Relaxed surfaces of AlSb (P63mc)

Miller indices refer to the conventional cell with roughly a = 4.4 Å, c = 14.3 Å. A slab's termination, or an adsorbate's site, needn't be the most stable one. Unless it was free, the lattice is the bulk crystal's, which may come from another functional.

A (11-20) slab (20 Al and 20 Sb atoms), relaxed in r2SCAN:
40
Lattice="7.5523 0 0 0 14.3067 0 0 0 23.0006" pbc="T T F"
Sb 7.355 2.731 6.87
Sb 2.596 6.226 6.943
Sb 0.197 9.884 6.87
Sb 4.956 13.379 6.943
Al 7.206 0.225 7.656
Al 2.051 3.777 7.725
Al 0.347 7.378 7.656
Al 5.501 10.93 7.725
Al 6.334 3.496 9.236
Al 3.696 7.05 9.245
Al 1.218 10.649 9.236
Al 3.856 14.204 9.245
Sb 3.797 2.586 9.316
Sb 6.235 6.189 9.323
Sb 3.755 9.74 9.316
Sb 1.317 13.342 9.323
Sb 7.522 2.618 11.5
Al 2.517 3.486 11.5
Sb 2.511 6.19 11.5
Al 7.531 7.087 11.5
Sb 0.03 9.771 11.5
Al 5.036 10.64 11.5
Sb 5.041 13.344 11.5
Al 0.021 14.241 11.5
Sb 3.797 2.586 13.684
Sb 6.235 6.189 13.677
Sb 3.755 9.74 13.684
Sb 1.317 13.342 13.677
Al 6.334 3.496 13.765
Al 3.696 7.05 13.755
Al 1.218 10.649 13.765
Al 3.856 14.204 13.755
Al 7.206 0.225 15.344
Al 2.051 3.777 15.276
Al 0.347 7.378 15.344
Al 5.501 10.93 15.276
Sb 7.355 2.731 16.131
Sb 2.596 6.226 16.057
Sb 0.197 9.884 16.131
Sb 4.956 13.379 16.057

A (21-30) slab (32 Al and 32 Sb atoms), relaxed in r2SCAN:
64
Lattice="11.5363 0 0 0 14.3067 0 0 0 25.2223" pbc="T T F"
Sb 0.737 13.412 6.96
Sb 3.15 2.73 7.315
Sb 3.556 9.89 7.392
Al 1.239 11.02 7.83
Sb 5.869 6.209 7.924
Al 2.836 0.229 8.047
Al 3.551 7.4 8.21
Sb 8.196 13.495 8.293
Al 5.19 3.747 8.594
Sb 10.604 2.697 8.724
Al 10.683 0.029 8.968
Sb 10.719 9.81 9.024
Al 8.386 11.086 9.144
Al 1.544 3.337 9.406
Sb 1.667 6.089 9.518
Al 10.886 7.273 9.635
Al 4.094 10.662 9.915
Sb 4.172 13.352 10.004
Al 6.53 7.043 10.375
Al 6.69 14.207 10.378
Sb 6.646 2.585 10.47
Sb 6.564 9.739 10.486
Al 9.199 3.408 10.835
Sb 8.984 6.116 10.973
Sb 0.002 13.376 11.372
Al 0.023 10.689 11.503
Sb 2.474 2.611 11.848
Al 2.469 7.071 11.932
Sb 2.501 9.755 11.896
Al 2.484 14.24 11.896
Al 4.961 3.497 12.346
Sb 4.961 6.197 12.389
Sb 7.399 13.351 12.833
Al 7.399 10.65 12.876
Sb 9.859 2.602 13.326
Al 9.876 7.087 13.326
Al 9.891 14.225 13.29
Sb 9.886 9.764 13.375
Al 0.801 3.535 13.719
Sb 0.822 6.222 13.85
Sb 3.377 13.269 14.249
Al 3.161 10.562 14.387
Sb 5.796 2.586 14.736
Al 5.671 7.054 14.844
Sb 5.714 9.739 14.752
Al 5.83 14.196 14.847
Sb 8.189 6.198 15.218
Al 8.267 3.509 15.307
Al 1.474 0.12 15.588
Sb 10.694 13.242 15.705
Al 10.816 10.491 15.817
Al 3.974 3.933 16.078
Sb 1.641 2.656 16.199
Al 1.677 7.183 16.254
Sb 1.756 9.851 16.498
Al 7.171 10.9 16.628
Sb 4.165 6.342 16.929
Al 8.809 0.247 17.012
Al 9.524 7.382 17.175
Sb 6.492 13.362 17.298
Al 11.122 3.867 17.392
Sb 8.805 2.737 17.83
Sb 9.21 9.883 17.907
Sb 0.087 6.258 18.262

A (10-10) slab (12 Al and 12 Sb atoms), relaxed in r2SCAN:
24
Lattice="4.3603 0 0 0 14.3067 0 0 0 24.3497" pbc="T T F"
Sb 0 13.547 6.882
Al 0 11.178 7.765
Sb 2.18 2.706 8.087
Al 2.18 0.041 8.268
Sb 2.18 9.814 8.398
Al 2.18 7.282 9.028
Al 0 3.207 9.497
Sb 0 6.008 9.687
Sb 2.18 13.377 10.838
Al 2.18 10.7 11.025
Sb 0 2.584 12.131
Al 0 14.215 12.129
Al 0 7.062 12.221
Sb 0 9.738 12.219
Al 2.18 3.547 13.324
Sb 2.18 6.224 13.512
Sb 0 13.161 14.662
Al 0 10.36 14.853
Al 2.18 0.129 15.322
Sb 2.18 2.661 15.952
Al 2.18 7.194 16.081
Sb 2.18 9.859 16.263
Al 0 4.025 16.585
Sb 0 6.394 17.468

A (11-21) slab (20 Al and 20 Sb atoms), relaxed in r2SCAN with the first 16 atoms held:
40
Lattice="7.5523 0 0 3.7762 14.4719 0 0 0 24.654" pbc="T T F"
Sb 3.776 9.386 10.373
Al 8.811 10.276 10.509
Sb 8.811 12.931 10.913
Al 3.776 13.817 11.048
Sb 7.552 1.986 11.451
Al 2.517 2.876 11.586
Sb 2.517 5.531 11.991
Al 7.552 6.417 12.126
Sb 7.552 9.058 12.528
Al 5.035 9.948 12.664
Sb 5.035 12.603 13.068
Al 7.552 13.489 13.203
Sb 3.776 1.658 13.606
Al 6.294 2.547 13.741
Sb 6.294 5.202 14.146
Al 3.776 6.089 14.281
Sb 7.491 2.374 7.017
Sb 2.591 6.263 7.505
Al 1.923 3.729 7.878
Sb 7.78 9.898 8.05
Al 7.908 7.292 8.41
Sb 4.827 13.357 8.588
Al 5.532 10.844 9.021
Sb 3.829 2.415 9.269
Al 6.46 3.155 9.276
Al 7.112 14.301 9.393
Sb 6.252 5.821 9.851
Al 3.715 6.721 9.885
Sb 3.716 8.708 14.636
Al 8.794 9.692 14.773
Sb 9.015 12.348 15.146
Al 2.036 2.632 15.378
Al 3.995 13.349 15.426
Al 8.031 6.189 15.875
Sb 7.346 1.458 16.005
Sb 2.696 4.958 16.481
Al 5.259 9.63 16.504
Al 7.427 11.45 17.011
Sb 7.669 8.654 17.082
Sb 4.934 11.973 17.602
